Relaxed structures from a DFT study of SiF4 adsorbed on amorphous Si3N4 with 4.3 NH2 and 4.3 NH per nm²

They can include metastable forms and reference structures, such as a clean host or a free molecule. Learned potentials proposed many of the starting structures, and made any amorphous part.

A slab (F4H28N46Si32), relaxed in r2SCAN+rVV10 with the first 39 atoms held:
110
Lattice="10.7284 0 0 0.5929 10.8538 0 0 0 26" pbc="T T F"
H 2.188 4.547 5
H 5.754 2.33 5.18
H 10.494 4.261 5.169
H 3.997 7.335 5.398
H 6.981 8.052 5.417
H 3.483 2.948 5.589
H 6.258 10.457 5.727
H 5.228 4.859 5.786
Si 1.007 4.577 5.898
H 1.956 8.568 6.009
H 10.335 1.802 6.179
N 3.734 6.919 6.282
Si 5.192 1.868 6.478
N 3.711 2.662 6.536
N 8.811 6.255 6.483
H 2.967 10.382 6.474
N 5.474 0.144 6.553
H 8.732 0.884 6.606
H 11.187 8.916 6.608
N 0.959 6.191 6.706
Si 7.428 7.49 6.714
N 8.138 0.096 6.828
Si 4.791 5.75 6.882
Si 2.231 7.385 6.867
N 10.335 8.554 7.019
N 1.193 3.546 7.276
Si 10.277 6.88 7.401
N 3.258 10.443 7.433
Si 10.619 2.415 7.501
N 6.178 6.616 7.522
Si 6.697 0.455 7.707
N 6.376 2.136 7.84
Si 2.889 3.427 7.774
Si 9.291 9.658 7.783
Si 8.696 4.95 7.914
N 7.897 8.588 7.904
N 9.094 3.269 7.985
N 3.942 4.813 8.137
N 2.371 7.853 8.543
Si 2.256 0.792 8.615
N 0.535 1.136 8.561
Si 3.487 9.263 8.631
Si 7.493 3.032 8.842
N 9.81 5.955 8.79
N 7.276 4.744 8.891
N 3.071 2.26 8.995
N 4.981 8.632 9.003
Si 6.64 8.917 9.043
Si 6.427 6.206 9.214
N 7.103 10.531 9.344
N 9.642 10.517 9.32
Si 3.934 5.098 9.82
N 3.42 10.56 9.808
Si 10.524 0.264 9.902
Si 1.963 7.084 10.103
N 7.045 7.589 10.099
N 5.013 6.294 10.229
N 2.306 5.353 10.278
N 7.785 2.469 10.465
Si 10.029 5.753 10.456
Si 8.42 10.331 10.516
Si 3.675 2.449 10.605
N 4.664 3.785 10.568
Si 4.697 7.947 10.62
N 0.956 9.677 10.617
N 11.112 7.051 10.778
N 10.532 4.123 10.868
N 3.028 8.004 11.141
N 4.742 1.264 11.231
N 10.495 1.364 11.267
Si 9.42 2.761 11.295
Si 1.473 4.242 11.333
Si 4.373 10.707 11.264
Si 10.63 8.579 11.445
N 8.952 8.858 11.389
H 5.071 4.032 11.464
N 8.725 6.022 11.523
Si 6.444 1.777 11.552
N 2.248 2.719 11.58
Si 7.903 7.504 11.561
N 5.258 9.28 11.589
Si 2.138 9.375 11.849
N 7.381 0.39 11.896
Si 1.28 1.418 12.231
H 8.577 5.313 12.235
N 2.936 10.846 12.313
H 5.74 9.114 12.467
H 7.875 10.69 12.735
F 3.98 5.57 12.797
N 6.165 2.836 12.862
N 8.979 3.182 12.918
H 1.097 5.961 12.856
N 0.862 8.816 12.886
N 1.519 5.038 12.98
N 6.997 7.611 13.032
H 6.802 3.543 13.189
H 6.319 6.886 13.24
H 8.39 2.492 13.371
H 5.316 2.771 13.401
H 9.828 3.216 13.478
H 0.88 4.519 13.585
H 0.975 8.198 13.677
N 0.792 1.932 13.805
H 7.543 7.787 13.865
Si 3.142 5.325 14.139
H 0.146 1.3 14.264
H 1.572 2.107 14.428
F 2.932 3.811 14.629
F 2.276 6.512 14.79
F 4.429 5.581 15.093

A slab (F4H28N46Si32), relaxed in r2SCAN+rVV10 with the first 39 atoms held:
110
Lattice="10.7284 0 0 0.5929 10.8538 0 0 0 26" pbc="T T F"
H 2.188 4.547 5
H 5.754 2.33 5.18
H 10.494 4.261 5.169
H 3.997 7.335 5.398
H 6.981 8.052 5.417
H 3.483 2.948 5.589
H 6.258 10.457 5.727
H 5.228 4.859 5.786
Si 1.007 4.577 5.898
H 1.956 8.568 6.009
H 10.335 1.802 6.179
N 3.734 6.919 6.282
Si 5.192 1.868 6.478
N 3.711 2.662 6.536
N 8.811 6.255 6.483
H 2.967 10.382 6.474
N 5.474 0.144 6.553
H 8.732 0.884 6.606
H 11.187 8.916 6.608
N 0.959 6.191 6.706
Si 7.428 7.49 6.714
N 8.138 0.096 6.828
Si 4.791 5.75 6.882
Si 2.231 7.385 6.867
N 10.335 8.554 7.019
N 1.193 3.546 7.276
Si 10.277 6.88 7.401
N 3.258 10.443 7.433
Si 10.619 2.415 7.501
N 6.178 6.616 7.522
Si 6.697 0.455 7.707
N 6.376 2.136 7.84
Si 2.889 3.427 7.774
Si 9.291 9.658 7.783
Si 8.696 4.95 7.914
N 7.897 8.588 7.904
N 9.094 3.269 7.985
N 3.942 4.813 8.137
N 2.371 7.853 8.543
Si 2.259 0.8 8.608
N 0.539 1.139 8.561
Si 3.474 9.262 8.641
Si 7.498 3.03 8.84
N 9.796 5.967 8.785
N 7.273 4.74 8.89
N 3.086 2.256 8.984
N 4.978 8.664 9.046
Si 6.645 8.911 9.039
Si 6.421 6.199 9.217
N 7.105 10.526 9.342
N 9.645 10.521 9.314
Si 3.914 5.095 9.824
N 3.391 10.569 9.824
Si 10.528 0.252 9.886
Si 1.959 7.066 10.11
N 7.028 7.587 10.094
N 5.002 6.285 10.227
N 2.287 5.341 10.278
Si 10.013 5.758 10.447
N 7.799 2.468 10.464
Si 8.421 10.335 10.51
Si 3.673 2.445 10.601
N 4.629 3.799 10.608
Si 4.721 7.932 10.643
N 0.973 9.671 10.598
N 10.498 4.119 10.806
N 11.099 7.055 10.759
N 4.771 1.257 11.168
N 3.039 7.982 11.154
Si 4.426 10.697 11.217
N 10.488 1.346 11.268
Si 9.43 2.771 11.281
Si 1.423 4.244 11.363
Si 10.613 8.578 11.422
N 8.935 8.856 11.351
N 2.205 2.693 11.521
H 5.092 4.006 11.491
N 8.711 6.028 11.522
Si 6.463 1.776 11.552
Si 7.88 7.507 11.569
N 5.283 9.263 11.639
Si 2.137 9.339 11.842
N 7.409 0.397 11.898
Si 1.285 1.396 12.152
H 8.527 5.292 12.194
N 2.986 10.82 12.337
H 5.232 9.134 12.646
H 7.856 10.682 12.72
N 6.17 2.861 12.831
N 9.085 3.184 12.93
N 0.83 8.843 12.852
N 1.342 4.775 13.014
N 6.992 7.454 13.036
H 6.925 3.381 13.249
H 0.961 5.703 13.161
H 9.87 3.652 13.373
H 8.736 2.448 13.531
H 5.412 2.633 13.463
H 2.217 4.708 13.521
H 6.786 8.279 13.576
H 7.184 6.683 13.657
H 0.889 8.36 13.733
F 3.585 1.749 13.83
N 1.112 1.498 13.926
H 0.3 1.013 14.299
H 1.144 2.441 14.305
F 4.722 10.337 14.332
Si 2.779 0.421 14.42
F 2.377 10.017 14.75
F 2.819 0.958 15.942

A slab (F4H28N46Si32), relaxed in r2SCAN+rVV10 with the first 39 atoms held:
110
Lattice="10.7284 0 0 0.5929 10.8538 0 0 0 26" pbc="T T F"
H 2.188 4.547 5
H 5.754 2.33 5.18
H 10.494 4.261 5.169
H 3.997 7.335 5.398
H 6.981 8.052 5.417
H 3.483 2.948 5.589
H 6.258 10.457 5.727
H 5.228 4.859 5.786
Si 1.007 4.577 5.898
H 1.956 8.568 6.009
H 10.335 1.802 6.179
N 3.734 6.919 6.282
Si 5.192 1.868 6.478
N 3.711 2.662 6.536
N 8.811 6.255 6.483
H 2.967 10.382 6.474
N 5.474 0.144 6.553
H 8.732 0.884 6.606
H 11.187 8.916 6.608
N 0.959 6.191 6.706
Si 7.428 7.49 6.714
N 8.138 0.096 6.828
Si 4.791 5.75 6.882
Si 2.231 7.385 6.867
N 10.335 8.554 7.019
N 1.193 3.546 7.276
Si 10.277 6.88 7.401
N 3.258 10.443 7.433
Si 10.619 2.415 7.501
N 6.178 6.616 7.522
Si 6.697 0.455 7.707
N 6.376 2.136 7.84
Si 2.889 3.427 7.774
Si 9.291 9.658 7.783
Si 8.696 4.95 7.914
N 7.897 8.588 7.904
N 9.094 3.269 7.985
N 3.942 4.813 8.137
N 2.371 7.853 8.543
Si 2.263 0.794 8.614
N 0.542 1.147 8.57
Si 3.486 9.264 8.634
Si 7.494 3.031 8.842
N 9.81 5.956 8.791
N 7.276 4.744 8.893
N 3.098 2.254 8.978
N 4.98 8.629 9.002
Si 6.638 8.918 9.043
Si 6.426 6.207 9.217
N 7.102 10.531 9.341
N 9.641 10.524 9.315
Si 3.935 5.099 9.82
N 3.424 10.564 9.807
Si 10.521 0.266 9.9
Si 1.96 7.092 10.109
N 7.04 7.59 10.1
N 5.011 6.293 10.239
N 2.311 5.357 10.301
N 7.784 2.469 10.466
Si 10.025 5.762 10.458
Si 8.419 10.336 10.513
Si 3.679 2.438 10.594
N 4.644 3.794 10.599
Si 4.697 7.95 10.623
N 0.961 9.68 10.607
N 11.111 7.053 10.783
N 10.519 4.126 10.864
N 3.029 8.009 11.134
N 4.742 1.262 11.23
N 10.475 1.357 11.277
Si 9.407 2.758 11.297
Si 1.461 4.21 11.288
Si 4.371 10.706 11.267
Si 10.63 8.587 11.441
N 8.952 8.861 11.374
N 2.213 2.683 11.497
H 5.042 4.048 11.498
N 8.727 6.033 11.529
Si 6.441 1.776 11.564
Si 7.901 7.514 11.561
N 5.258 9.282 11.59
N 7.381 0.39 11.894
Si 2.133 9.37 11.853
Si 1.276 1.405 12.21
H 8.555 5.311 12.222
N 2.931 10.842 12.314
H 5.746 9.121 12.466
H 7.891 10.694 12.737
N 6.184 2.81 12.891
N 8.972 3.205 12.913
N 0.844 8.836 12.883
N 1.509 4.845 13.044
N 7.001 7.63 13.031
H 6.776 3.594 13.113
H 0.886 5.648 13.114
H 6.283 6.939 13.22
H 5.271 2.878 13.318
F 4.492 5.61 13.33
H 8.367 2.553 13.399
H 9.801 3.311 13.487
H 1.084 4.048 13.549
H 0.998 8.171 13.627
N 0.857 1.971 13.8
F 3.44 3.622 13.91
H 7.552 7.77 13.867
Si 3.071 5.238 14.013
F 2.603 6.815 13.987
H 0.142 1.419 14.262
H 1.674 1.992 14.404
F 2.933 5.15 15.603

A slab (F4H28N46Si32), relaxed in r2SCAN+rVV10 with the first 39 atoms held:
110
Lattice="10.7284 0 0 0.5929 10.8538 0 0 0 26" pbc="T T F"
H 2.188 4.547 5
H 5.754 2.33 5.18
H 10.494 4.261 5.169
H 3.997 7.335 5.398
H 6.981 8.052 5.417
H 3.483 2.948 5.589
H 6.258 10.457 5.727
H 5.228 4.859 5.786
Si 1.007 4.577 5.898
H 1.956 8.568 6.009
H 10.335 1.802 6.179
N 3.734 6.919 6.282
Si 5.192 1.868 6.478
N 3.711 2.662 6.536
N 8.811 6.255 6.483
H 2.967 10.382 6.474
N 5.474 0.144 6.553
H 8.732 0.884 6.606
H 11.187 8.916 6.608
N 0.959 6.191 6.706
Si 7.428 7.49 6.714
N 8.138 0.096 6.828
Si 4.791 5.75 6.882
Si 2.231 7.385 6.867
N 10.335 8.554 7.019
N 1.193 3.546 7.276
Si 10.277 6.88 7.401
N 3.258 10.443 7.433
Si 10.619 2.415 7.501
N 6.178 6.616 7.522
Si 6.697 0.455 7.707
N 6.376 2.136 7.84
Si 2.889 3.427 7.774
Si 9.291 9.658 7.783
Si 8.696 4.95 7.914
N 7.897 8.588 7.904
N 9.094 3.269 7.985
N 3.942 4.813 8.137
N 2.371 7.853 8.543
Si 2.225 0.797 8.615
N 0.512 1.11 8.603
Si 3.468 9.267 8.63
Si 7.5 3.031 8.832
N 9.8 5.971 8.786
N 7.27 4.74 8.882
N 3.057 2.26 8.999
N 4.979 8.678 8.988
Si 6.641 8.925 9.026
Si 6.405 6.189 9.205
N 7.144 10.535 9.328
N 9.738 10.405 9.374
Si 3.896 5.117 9.817
N 3.332 10.548 9.822
Si 10.566 0.209 10.047
Si 1.954 7.099 10.108
N 6.98 7.589 10.085
N 4.99 6.299 10.221
N 2.277 5.38 10.268
N 7.813 2.462 10.444
Si 10.023 5.756 10.445
Si 8.43 10.321 10.511
Si 3.658 2.485 10.611
N 4.641 3.822 10.573
Si 4.724 7.961 10.591
N 10.53 4.143 10.827
N 11.098 7.082 10.768
N 3.046 8.024 11.086
N 4.767 1.291 11.165
N 0.863 9.689 11.187
Si 4.385 10.752 11.229
N 10.528 1.411 11.294
Si 9.454 2.799 11.272
N 8.837 8.844 11.35
Si 1.458 4.317 11.417
Si 6.47 1.787 11.517
H 5.088 4.039 11.459
N 8.685 6.02 11.478
Si 7.83 7.482 11.545
N 2.259 2.779 11.608
Si 10.473 8.464 11.563
N 5.247 9.311 11.574
N 7.407 0.406 11.886
Si 2.344 9.346 12.028
H 8.589 5.344 12.229
N 2.416 0.089 12.308
Si 1.317 1.471 12.254
H 5.658 9.141 12.486
H 7.85 10.687 12.705
N 6.189 2.888 12.795
N 9.015 3.216 12.904
N 1.494 5.06 12.978
N 6.932 7.546 13.022
H 0.851 5.823 13.148
F 10.469 8.051 13.129
H 6.937 3.442 13.184
H 6.327 6.762 13.238
H 8.612 2.444 13.424
H 5.412 2.738 13.419
H 9.85 3.499 13.411
H 2.292 7.625 13.594
N 2.317 8.641 13.606
H 1.459 4.407 13.751
H 7.5 7.748 13.836
N 0.835 1.881 13.857
H 10.744 1.397 14.201
H 1.571 1.757 14.543
Si 1.977 9.325 15.093
F 0.596 10.094 15.164
F 3.039 10.392 15.566
F 1.928 8.198 16.193

A slab (F4H28N46Si32), relaxed in r2SCAN+rVV10 with the first 39 atoms held:
110
Lattice="10.7284 0 0 0.5929 10.8538 0 0 0 26" pbc="T T F"
H 2.188 4.547 5
H 5.754 2.33 5.18
H 10.494 4.261 5.169
H 3.997 7.335 5.398
H 6.981 8.052 5.417
H 3.483 2.948 5.589
H 6.258 10.457 5.727
H 5.228 4.859 5.786
Si 1.007 4.577 5.898
H 1.956 8.568 6.009
H 10.335 1.802 6.179
N 3.734 6.919 6.282
Si 5.192 1.868 6.478
N 3.711 2.662 6.536
N 8.811 6.255 6.483
H 2.967 10.382 6.474
N 5.474 0.144 6.553
H 8.732 0.884 6.606
H 11.187 8.916 6.608
N 0.959 6.191 6.706
Si 7.428 7.49 6.714
N 8.138 0.096 6.828
Si 4.791 5.75 6.882
Si 2.231 7.385 6.867
N 10.335 8.554 7.019
N 1.193 3.546 7.276
Si 10.277 6.88 7.401
N 3.258 10.443 7.433
Si 10.619 2.415 7.501
N 6.178 6.616 7.522
Si 6.697 0.455 7.707
N 6.376 2.136 7.84
Si 2.889 3.427 7.774
Si 9.291 9.658 7.783
Si 8.696 4.95 7.914
N 7.897 8.588 7.904
N 9.094 3.269 7.985
N 3.942 4.813 8.137
N 2.371 7.853 8.543
Si 2.221 0.797 8.613
N 0.508 1.105 8.6
Si 3.469 9.267 8.631
Si 7.501 3.031 8.831
N 9.801 5.968 8.783
N 7.269 4.739 8.881
N 3.052 2.261 8.999
N 4.98 8.681 9.002
Si 6.645 8.919 9.032
Si 6.41 6.191 9.205
N 7.147 10.531 9.332
N 9.738 10.387 9.384
Si 3.898 5.125 9.817
N 3.324 10.55 9.823
Si 10.564 0.207 10.048
Si 1.949 7.103 10.108
N 7.011 7.579 10.073
N 4.994 6.307 10.223
N 2.278 5.386 10.271
N 7.815 2.462 10.441
Si 10.022 5.755 10.442
Si 8.428 10.313 10.523
Si 3.659 2.489 10.608
N 4.639 3.828 10.572
Si 4.709 7.964 10.603
N 10.534 4.143 10.822
N 11.089 7.089 10.756
N 3.032 8.029 11.094
N 4.772 1.295 11.153
N 0.86 9.693 11.201
Si 4.393 10.755 11.218
N 10.531 1.413 11.288
Si 9.456 2.802 11.267
Si 1.46 4.319 11.417
N 8.829 8.844 11.394
Si 6.473 1.792 11.512
H 5.086 4.042 11.459
N 8.689 6.011 11.481
N 2.262 2.78 11.608
Si 7.825 7.468 11.553
Si 10.472 8.464 11.568
N 5.256 9.314 11.569
N 7.407 0.411 11.89
Si 2.338 9.359 12.04
H 8.609 5.341 12.239
N 2.436 0.096 12.314
Si 1.318 1.473 12.251
H 5.583 9.146 12.514
H 7.83 10.694 12.707
N 6.186 2.891 12.791
N 9.014 3.222 12.898
N 1.491 5.056 12.978
N 6.891 7.479 13.003
H 0.862 5.831 13.145
F 10.553 8.055 13.131
H 6.928 3.453 13.179
H 6.392 6.636 13.251
H 8.597 2.456 13.415
H 5.409 2.737 13.414
H 9.849 3.496 13.409
N 2.372 8.751 13.662
N 0.811 1.875 13.847
H 1.45 4.406 13.752
H 2.125 7.776 13.786
H 7.343 7.853 13.826
H 10.713 1.383 14.162
H 1.528 1.737 14.548
F 4.773 9.762 14.592
Si 3.267 9.394 14.92
F 2.677 10.696 15.593
F 3.342 8.314 16.07
